Relaxed point defects in SbNbO4 (Pna21)

Each is one defect in a periodic cell, named by the atoms that it adds and removes. Nearby atoms may have rearranged, and its site needn't be the most stable one. Unless it was free, the lattice is the bulk crystal's, which may come from another functional.

N in place of one O atom (NNb16O63Sb16, charge +1), loosely relaxed in r2SCAN:
96
Lattice="-11.1338 0 0 -5.5669 9.8597 0 0 0 -11.9161" pbc="T T T"
O -9.377 5.685 -10.77
O -3.699 0.823 -10.733
O -9.32 0.91 -10.681
O -6.521 1.622 -10.739
O -3.738 5.744 -10.682
O -6.579 6.512 -10.652
O -12.158 6.605 -10.746
O -11.939 1.799 -10.637
O -7.47 3.882 -9.484
O -15.825 8.416 -9.464
O -10.332 8.439 -9.493
O -13.091 8.854 -9.479
O -4.647 3.472 -9.435
O -7.507 8.781 -9.42
O -12.929 3.975 -9.339
Nb -9.015 9.808 -9.052
Nb -8.916 0.08 -8.975
Nb -6.107 2.385 -9.021
Nb -3.328 4.969 -8.959
Nb -8.823 5.076 -9.004
Nb -11.775 7.282 -8.969
Nb -6.103 7.338 -8.956
Nb -11.884 2.261 -8.768
O -9.999 3.366 -8.526
O -10.688 5.903 -8.337
O -5.128 0.946 -8.194
O -2.365 1.458 -8.2
O -5.126 5.87 -8.151
O -13.503 6.476 -8.169
O -10.751 0.845 -8.142
O -7.886 1.506 -8.143
O -7.881 6.416 -8.084
N -9.427 3.848 -7.297
O -6.363 3.292 -7.057
O -3.6 4.137 -6.979
O -11.927 8.211 -7.018
O -6.352 8.216 -6.985
O -14.695 9.038 -7.002
O -9.154 9.019 -7.021
O -12.061 3.168 -6.872
Sb -8.079 2.562 -6.164
Sb -5.374 4.764 -6.09
Sb -10.884 9.643 -6.055
Sb -11.003 4.629 -6.018
Sb -13.667 7.614 -6.015
Sb -8.105 7.642 -5.979
Sb -16.433 9.637 -6.016
Sb -2.716 2.691 -5.869
O -7.473 4.147 -4.887
O -4.596 3.328 -4.766
O -12.911 9.029 -4.756
O -10.162 3.359 -4.722
O -12.976 4.062 -4.68
O -15.688 8.214 -4.743
O -10.133 8.251 -4.749
O -7.365 9.067 -4.725
O -9.186 1.052 -3.467
O -3.576 1.104 -3.467
O -6.402 1.427 -3.469
O -9.18 6.018 -3.46
O -11.984 6.365 -3.474
O -6.4 6.355 -3.486
O -0.817 1.447 -3.439
O -3.631 5.968 -3.439
Nb -7.767 4.85 -3.108
Nb -5.006 2.538 -3.018
Nb -10.545 2.571 -2.994
Nb -10.565 7.471 -3.023
Nb -4.999 7.482 -2.991
Nb -13.358 9.779 -3.021
Nb -7.752 9.809 -2.97
Nb -13.361 4.882 -2.948
O -6.007 3.995 -2.264
O -8.739 3.427 -2.226
O -11.549 4.005 -2.173
O -14.337 8.346 -2.212
O -8.786 8.392 -2.164
O -11.547 8.931 -2.195
O -5.994 8.917 -2.206
O -3.225 3.431 -2.138
O -7.545 0.809 -1.054
O -4.778 1.65 -1.057
O -7.552 5.769 -1.074
O -10.362 6.571 -1.062
O -1.946 0.906 -1.01
O -10.291 1.69 -1.034
O -13.13 5.77 -1.034
O -4.783 6.594 -1.019
Sb -5.81 0.174 -0.135
Sb -8.535 2.28 -0.106
Sb -3.072 2.314 -0.12
Sb -11.39 5.144 -0.067
Sb -5.848 5.159 -0.095
Sb -8.624 7.17 -0.12
Sb -0.209 0.33 0.001
Sb -14.17 7.185 -0.034

N in place of one O atom (NNb16O63Sb16, charge +3, atomic moments summing to 1.5 μB), loosely relaxed in r2SCAN:
96
Lattice="-11.1338 0 0 -5.5669 9.8597 0 0 0 -11.9161" pbc="T T T"
O -1.013 1.664 -10.755
O -12.067 6.53 -10.752
O -3.766 0.859 -10.709
O -9.276 5.671 -10.701
O -3.738 5.865 -10.69
O -6.44 6.653 -10.656
O -9.272 0.785 -10.645
O -6.523 1.599 -10.643
O -13.085 4.003 -9.56
O -10.353 8.449 -9.456
O -13.091 8.708 -9.521
O -10.248 3.243 -9.388
O -4.648 3.534 -9.441
O -7.458 3.862 -9.441
O -7.669 8.738 -9.449
O -5.277 9.186 -9.164
Nb -12.049 2.575 -9.069
Nb -9.072 4.726 -9.053
Nb -3.501 0.058 -8.988
Nb -6.081 2.472 -8.96
Nb -11.686 7.209 -9.002
Nb -8.696 0.091 -8.924
Nb -3.5 5.168 -8.92
Nb -6.573 7.22 -8.817
N -10.987 0.433 -8.522
O -2.334 1.471 -8.23
O -10.693 5.78 -8.231
O -5.073 6.085 -8.235
O -7.996 6.274 -8.151
O -13.423 6.433 -8.168
O -5.126 0.977 -8.125
O -7.836 1.501 -8.104
O -14.749 9.012 -7.099
O -11.91 3.2 -7.031
O -6.333 3.317 -6.984
O -9.135 4.037 -7
O -3.575 4.165 -6.998
O -11.92 8.231 -7.035
O -9.169 9.049 -6.978
O -6.46 8.11 -6.936
Sb -2.593 2.712 -5.988
Sb -10.873 4.635 -6.026
Sb -13.65 7.65 -6.039
Sb -10.911 9.678 -6.041
Sb -8.058 2.708 -5.93
Sb -5.339 4.71 -5.908
Sb -5.451 9.52 -5.931
Sb -8.276 7.636 -5.838
O -12.877 4.069 -4.758
O -12.909 9.058 -4.769
O -10.073 3.282 -4.73
O -4.508 3.31 -4.728
O -7.271 4.143 -4.724
O -15.671 8.252 -4.731
O -10.086 8.259 -4.734
O -7.3 9.026 -4.721
O -3.595 1.049 -3.467
O -6.38 1.44 -3.451
O -0.803 1.418 -3.479
O -9.118 6.023 -3.486
O -3.603 5.966 -3.483
O -11.948 6.344 -3.477
O -9.149 1.054 -3.424
O -6.365 6.391 -3.445
Nb -10.528 2.516 -2.99
Nb -4.985 2.551 -2.964
Nb -13.337 4.852 -3.028
Nb -10.548 7.448 -2.993
Nb -4.968 7.481 -2.958
Nb -13.299 9.786 -3.004
Nb -7.75 4.875 -2.945
Nb -7.784 9.809 -2.948
O -3.165 3.404 -2.189
O -8.754 3.46 -2.186
O -11.526 3.986 -2.187
O -5.947 4.01 -2.207
O -14.274 8.328 -2.205
O -8.748 8.353 -2.16
O -11.52 8.906 -2.209
O -5.945 8.946 -2.169
O -1.976 0.846 -1.059
O -13.103 5.733 -1.072
O -10.314 6.52 -1.07
O -7.519 0.801 -1.019
O -10.307 1.634 -1.019
O -4.76 1.663 -1.041
O -7.498 5.792 -1.018
O -4.714 6.618 -1.037
Sb -11.387 5.06 -0.171
Sb -5.78 0.212 -0.063
Sb -0.25 0.205 -0.106
Sb -3.028 2.295 -0.105
Sb -14.069 7.222 -0.126
Sb -8.628 7.169 -0.077
Sb -8.568 2.201 -0.022
Sb -5.751 5.224 -0.023

N in place of one O atom (NNb16O63Sb16, atomic moments summing to 0.7 μB), relaxed in r2SCAN:
96
Lattice="-11.1338 0 0 -5.5669 9.8597 0 0 0 -11.9161" pbc="T T T"
N -9.479 0.731 -10.789
O -3.796 0.805 -10.697
O -6.603 1.623 -10.735
O -1.069 1.63 -10.703
O -9.362 5.749 -10.725
O -3.786 5.743 -10.706
O -12.133 6.53 -10.703
O -6.569 6.553 -10.701
O -10.325 3.48 -9.42
O -4.765 3.484 -9.444
O -13.115 3.853 -9.425
O -7.547 3.878 -9.447
O -10.303 8.391 -9.395
O -4.76 8.385 -9.388
O -13.099 8.766 -9.423
O -7.533 8.799 -9.413
Nb -8.965 0.042 -8.99
Nb -6.175 2.374 -8.971
Nb -8.946 5.001 -8.978
Nb -3.379 4.981 -8.955
Nb -11.741 7.316 -8.955
Nb -3.375 0.056 -8.938
Nb -11.725 2.379 -8.926
Nb -6.18 7.293 -8.933
O -5.191 0.924 -8.193
O -7.991 1.505 -8.237
O -2.391 1.493 -8.155
O -10.755 5.833 -8.156
O -5.184 5.833 -8.158
O -7.966 6.427 -8.165
O -10.759 0.916 -8.139
O -13.522 6.404 -8.15
O -11.951 3.287 -7.008
O -6.391 3.266 -7.015
O -9.16 4.111 -7.023
O -3.605 4.072 -7.013
O -11.941 8.18 -6.982
O -6.381 8.193 -6.97
O -14.735 9.021 -6.989
O -9.158 9.045 -6.98
Sb -10.898 4.742 -6.088
Sb -8.144 2.703 -6
Sb -2.563 2.687 -5.983
Sb -5.339 4.686 -6.041
Sb -13.697 7.611 -5.993
Sb -8.13 7.629 -5.968
Sb -16.461 9.639 -6.033
Sb -10.922 9.628 -6.011
O -10.117 3.304 -4.804
O -4.551 3.272 -4.766
O -12.942 4.121 -4.757
O -7.359 4.112 -4.763
O -12.901 9.031 -4.757
O -10.114 8.25 -4.738
O -15.679 8.262 -4.715
O -7.34 9.006 -4.696
O -9.141 1.077 -3.486
O -11.93 1.425 -3.465
O -6.358 1.418 -3.486
O -9.144 6.016 -3.469
O -3.594 6.015 -3.452
O -11.957 6.393 -3.47
O -6.374 6.394 -3.456
O -3.562 1.051 -3.441
Nb -4.961 2.537 -2.996
Nb -10.534 2.572 -3.046
Nb -13.326 4.866 -3
Nb -7.747 4.874 -3
Nb -10.539 7.473 -2.994
Nb -4.957 7.484 -2.98
Nb -13.321 9.801 -3.01
Nb -7.734 9.79 -2.957
O -11.525 4.021 -2.264
O -3.188 3.444 -2.217
O -8.758 3.457 -2.236
O -5.962 3.99 -2.243
O -14.3 8.374 -2.188
O -8.741 8.36 -2.161
O -11.518 8.936 -2.204
O -5.933 8.938 -2.104
O -7.517 0.844 -1.082
O -10.334 1.722 -1.095
O -1.95 0.839 -1.015
O -4.749 1.642 -1.039
O -13.093 5.751 -1.042
O -7.528 5.766 -1.045
O -10.322 6.585 -1.042
O -4.742 6.584 -1.025
Sb -5.803 0.21 -0.094
Sb -11.348 5.147 -0.066
Sb -8.576 7.185 -0.067
Sb -11.284 0.335 -0.043
Sb -8.579 2.194 -0.024
Sb -3.013 2.223 -0.001
Sb -5.787 5.162 -0.05
Sb -14.126 7.16 -0.038

N in place of one O atom (NNb16O63Sb16, charge +2, atomic moments summing to 0.7 μB), loosely relaxed in r2SCAN:
96
Lattice="-11.1338 0 0 -5.5669 9.8597 0 0 0 -11.9161" pbc="T T T"
N -9.172 0.676 -10.713
O -3.744 0.801 -10.742
O -12.018 1.654 -10.719
O -6.434 1.711 -10.735
O -3.81 5.721 -10.725
O -6.551 6.527 -10.675
O -12.139 6.613 -10.69
O -9.35 5.801 -10.631
O -13.778 9.631 -10.46
O -4.683 3.527 -9.41
O -10.299 3.555 -9.421
O -7.477 3.864 -9.434
O -13.082 3.995 -9.392
O -10.526 8.577 -9.439
O -7.587 8.732 -9.437
O -15.865 8.398 -9.333
Nb -3.4 0.077 -8.983
Nb -6.089 2.394 -8.955
Nb -11.826 2.545 -9.036
Nb -8.88 4.934 -8.936
Nb -3.456 5.102 -8.942
Nb -11.673 7.215 -8.878
Nb -6.207 7.343 -8.942
Nb -9.164 0.126 -8.637
O -13.581 6.688 -8.379
O -2.337 1.482 -8.251
O -10.694 1.095 -8.158
O -7.811 1.361 -8.219
O -5.07 1.005 -8.117
O -10.664 5.903 -8.103
O -5.163 5.872 -8.14
O -7.929 6.399 -8.089
O -12.051 8.295 -7.086
O -11.943 3.288 -6.986
O -6.359 3.297 -6.994
O -9.147 4.071 -6.985
O -3.54 4.21 -6.972
O -6.409 8.179 -6.958
O -9.185 8.965 -7.031
O -14.8 9.063 -6.858
Sb -2.566 2.722 -6.007
Sb -5.332 4.726 -6.003
Sb -8.163 7.524 -6.049
Sb -10.897 9.613 -6.028
Sb -8.085 2.697 -5.945
Sb -10.891 4.64 -5.934
Sb -13.741 7.639 -5.933
Sb -5.522 9.571 -5.788
O -4.523 3.309 -4.752
O -10.156 8.172 -4.771
O -10.067 3.246 -4.726
O -12.871 4.052 -4.712
O -7.323 4.084 -4.708
O -15.696 8.192 -4.678
O -12.905 8.977 -4.719
O -7.324 8.962 -4.727
O -9.142 1.013 -3.459
O -3.577 1.034 -3.493
O -0.775 1.341 -3.502
O -6.368 1.395 -3.516
O -9.166 5.929 -3.438
O -3.584 5.962 -3.449
O -11.941 6.301 -3.441
O -6.396 6.329 -3.408
Nb -10.551 2.493 -2.979
Nb -4.986 2.518 -3.023
Nb -13.316 4.838 -2.97
Nb -7.758 4.84 -2.955
Nb -10.543 7.446 -2.998
Nb -13.312 9.764 -2.964
Nb -7.782 9.765 -2.978
Nb -4.986 7.414 -2.912
O -8.736 3.358 -2.163
O -3.174 3.383 -2.166
O -11.538 3.918 -2.199
O -5.965 3.936 -2.192
O -8.755 8.324 -2.208
O -11.528 8.88 -2.219
O -14.318 8.333 -2.148
O -5.968 8.889 -2.14
O -1.953 0.834 -1.062
O -7.469 0.865 -1.08
O -4.722 1.615 -1.08
O -10.3 1.617 -1.044
O -13.096 5.727 -1.025
O -7.548 5.693 -0.996
O -4.765 6.521 -1.03
O -10.305 6.573 -1.017
Sb -8.532 2.289 -0.168
Sb -0.238 0.197 -0.107
Sb -3.039 2.279 -0.136
Sb -14.152 7.153 -0.069
Sb -5.76 0.226 -0.026
Sb -5.794 5.101 -0.017
Sb -11.352 5.187 -0.009
Sb -8.564 7.154 -0.034

N in place of one O atom (NNb32O127Sb32, charge -1), relaxed in r2SCAN:
192
Lattice="-11.1338 -9.8597 0 11.1338 -9.8597 0 0 -9.8597 11.9161" pbc="T T T"
Sb -0.171 -14.547 0.015
Sb 2.541 -12.586 0.006
O 1.787 -18.898 1.196
O -1.009 -18.092 1.204
O -3.777 -13.959 1.203
O 1.704 -13.979 1.197
O 7.357 -13.952 1.22
O 4.549 -13.16 1.196
O -6.557 -13.15 1.204
O -1.012 -13.136 1.205
O -3.782 -9.031 1.203
O 1.786 -9.016 1.21
O 7.357 -9.033 1.201
O -6.559 -8.225 1.201
O -0.993 -8.218 1.214
O 4.584 -8.217 1.208
O 1.801 -4.095 1.211
O -0.992 -3.289 1.208
O 0.82 -16.22 2.437
O -4.738 -16.211 2.5
O -1.959 -15.819 2.498
O 3.654 -15.804 2.486
O -10.306 -11.286 2.492
O -4.739 -11.29 2.496
O 0.835 -11.272 2.494
O 6.391 -11.277 2.486
O -7.527 -10.902 2.492
O -1.958 -10.888 2.487
O 3.634 -10.852 2.473
O 9.178 -10.9 2.499
O -4.715 -6.371 2.499
O 0.83 -6.354 2.501
O -1.947 -5.955 2.504
O 3.612 -5.964 2.499
Nb 2.193 -19.643 2.949
Nb -0.58 -17.313 2.948
Nb 4.994 -17.332 2.948
Nb 4.979 -12.402 2.941
Nb 2.207 -9.774 2.947
Nb -3.376 -14.704 2.953
Nb 7.767 -14.711 2.963
Nb -6.159 -12.396 2.95
Nb -0.588 -12.374 2.954
Nb 10.547 -12.4 2.951
Nb -3.375 -9.776 2.951
Nb 7.761 -9.785 2.95
Nb -0.586 -7.466 2.96
Nb 4.978 -7.466 2.953
Nb 2.195 -4.851 2.954
Nb 2.23 -14.763 3.06
O 0.41 -18.767 3.74
O -2.387 -18.199 3.738
O 3.198 -18.203 3.732
O 0.373 -13.824 3.741
O 5.969 -13.837 3.735
O -2.391 -13.253 3.747
O 3.182 -13.186 3.709
O -5.165 -8.93 3.742
O -2.381 -8.337 3.745
O -5.168 -13.844 3.75
O -7.945 -13.269 3.754
O 8.757 -13.264 3.759
O 0.405 -8.906 3.76
O 5.971 -8.909 3.755
O 3.187 -8.325 3.757
O 0.405 -3.982 3.752
O -0.8 -21.365 4.92
O -3.584 -20.539 4.917
O 1.981 -20.538 4.913
O 4.803 -16.472 4.919
O -6.372 -16.426 4.918
O -0.81 -16.437 4.911
O -9.153 -15.604 4.921
O -3.589 -15.599 4.921
N 2.012 -15.562 4.885
O 7.554 -15.597 4.928
O -6.371 -11.502 4.919
O -0.805 -11.487 4.912
O 4.775 -11.493 4.904
O -3.586 -10.679 4.917
O 1.985 -10.669 4.915
O -0.801 -6.567 4.923
Sb 0.301 -14.974 5.819
Sb -2.54 -21.963 5.894
Sb 0.243 -19.943 5.895
Sb -8.112 -17.029 5.891
Sb -2.537 -17.036 5.869
Sb 3.014 -17.029 5.852
Sb -5.331 -15.003 5.89
Sb 5.8 -15.033 5.912
Sb -8.112 -12.097 5.9
Sb -2.54 -12.104 5.883
Sb 3.038 -12.109 5.851
Sb -5.328 -10.079 5.894
Sb 0.247 -10.072 5.896
Sb 5.813 -10.075 5.891
Sb -2.538 -7.154 5.917
Sb 0.24 -5.146 5.903
O -4.571 -21.357 7.159
O 0.998 -21.356 7.163
O -1.788 -20.543 7.163
O 3.783 -20.538 7.161
O -10.133 -16.432 7.157
O -4.607 -16.426 7.164
O 0.965 -16.398 7.197
O 6.586 -16.424 7.174
O -1.87 -15.657 7.203
O -7.362 -15.61 7.165
O 3.818 -15.641 7.184
O 9.358 -15.603 7.172
O -4.579 -11.497 7.166
O 0.983 -11.499 7.16
O -1.792 -10.689 7.161
O 3.779 -10.695 7.151
O 1.962 -8.832 8.447
O -0.822 -8.442 8.45
O 1.952 -23.614 8.456
O -0.82 -23.212 8.453
O -3.61 -18.673 8.457
O 1.955 -18.67 8.475
O 7.531 -18.68 8.462
O -6.395 -18.295 8.463
O -0.825 -18.293 8.457
O 4.756 -18.29 8.468
O 1.965 -13.754 8.454
O -3.615 -13.745 8.469
O 7.532 -13.749 8.462
O -6.399 -13.359 8.468
O -0.835 -13.365 8.475
O 4.746 -13.365 8.46
Nb -2.178 -24.711 8.943
Nb -4.969 -22.112 8.912
Nb 0.594 -22.103 8.927
Nb -7.757 -19.803 8.898
Nb -2.19 -19.784 8.911
Nb 3.37 -19.791 8.917
Nb -10.544 -17.182 8.909
Nb -4.978 -17.173 8.909
Nb 0.59 -17.163 8.901
Nb 6.164 -17.181 8.928
Nb -7.766 -14.862 8.915
Nb -2.197 -14.873 8.908
Nb 3.38 -14.87 8.906
Nb 0.591 -12.255 8.906
Nb -4.976 -12.247 8.915
Nb -2.188 -9.939 8.912
O -0.393 -25.605 9.679
O -3.185 -21.231 9.702
O 2.383 -21.228 9.682
O -5.965 -20.666 9.705
O -0.405 -20.66 9.714
O 5.167 -20.66 9.714
O -8.749 -16.32 9.705
O -3.209 -16.307 9.738
O 2.378 -16.306 9.726
O 7.959 -16.307 9.714
O -5.973 -15.73 9.718
O -0.419 -15.73 9.738
O 5.173 -15.731 9.724
O -3.187 -11.377 9.714
O 2.382 -11.384 9.706
O -0.398 -10.808 9.706
O 0.803 -27.935 10.874
O 3.576 -23.851 10.888
O -1.965 -23.826 10.876
O -4.762 -23 10.875
O 0.807 -22.994 10.876
O 6.364 -22.999 10.886
O -7.55 -18.908 10.874
O -1.982 -18.893 10.88
O 3.586 -18.896 10.881
O 9.16 -18.902 10.875
O -4.771 -18.077 10.878
O 0.8 -18.064 10.889
O 6.376 -18.072 10.88
O -1.99 -13.97 10.895
O 3.589 -13.97 10.876
O 0.802 -13.146 10.877
Sb 5.324 -24.44 11.833
Sb -3.005 -22.412 11.844
Sb -5.81 -19.505 11.846
Sb -8.588 -17.478 11.841
Sb -3.034 -17.466 11.84
Sb 2.537 -17.461 11.839
Sb -0.252 -14.576 11.837
Sb 5.331 -14.567 11.846
Sb 2.543 -12.546 11.845
Sb -0.239 -19.488 11.857
Sb 5.327 -19.498 11.851
Sb 10.899 -19.499 11.854
Sb 8.126 -17.477 11.859
Sb -3.026 -12.543 11.861
